Relaxed crystal structures

Pm2SnI2 (R-3m), relaxed in vdW-DF3-opt2:
{"group": "R-3m", "cell": {"a": 4.409, "c": 32.145}, "sites": [["Pm", "6c", 0, 0, 0.3884], ["Sn", "3a", 0, 0, 0], ["I", "6c", 0, 0, 0.2175]]}

Cs3Br2 (R-3m), relaxed in vdW-DF3-opt2:
{"group": "R-3m", "cell": {"a": 5.077, "c": 39.117}, "sites": [["Br", "6c", 0, 0, 0.387], ["Cs", "3a", 0, 0, 0], ["Cs", "6c", 0, 0, 0.2253]]}

La2PCl2 (R-3m), relaxed in vdW-DF3-opt2:
{"group": "R-3m", "cell": {"a": 4.189, "c": 28.029}, "sites": [["La", "6c", 0, 0, 0.3923], ["P", "3a", 0, 0, 0], ["Cl", "6c", 0, 0, 0.2152]]}

Zr2CCl2 (R-3m), relaxed in vdW-DF3-opt2:
{"group": "R-3m", "cell": {"a": 3.417, "c": 26.837}, "sites": [["Zr", "6c", 0, 0, 0.378], ["C", "3a", 0, 0, 0], ["Cl", "6c", 0, 0, 0.2224]]}

Ac2BiBr2 (R-3m), relaxed in vdW-DF3-opt2:
{"group": "R-3m", "cell": {"a": 4.688, "c": 29.84}, "sites": [["Ac", "6c", 0, 0, 0.3975], ["Bi", "3a", 0, 0, 0], ["Br", "6c", 0, 0, 0.2112]]}

Ba2RhI2 (R-3m), relaxed in vdW-DF3-opt2:
{"group": "R-3m", "cell": {"a": 4.441, "c": 34.385}, "sites": [["Ba", "6c", 0, 0, 0.3894], ["Rh", "3a", 0, 0, 0], ["I", "6c", 0, 0, 0.2142]]}

La2PCl2 (R-3m), relaxed in r2SCAN+rVV10:
{"group": "R-3m", "cell": {"a": 4.209, "c": 28.193}, "sites": [["La", "6c", 0, 0, 0.392], ["P", "3a", 0, 0, 0], ["Cl", "6c", 0, 0, 0.2155]]}

CsBr (Pm-3m), relaxed in vdW-DF3-opt2:
{"group": "Pm-3m", "cell": {"a": 4.248}, "sites": [["Cs", "1a", 0, 0, 0], ["Br", "1b", 0.5, 0.5, 0.5]]}
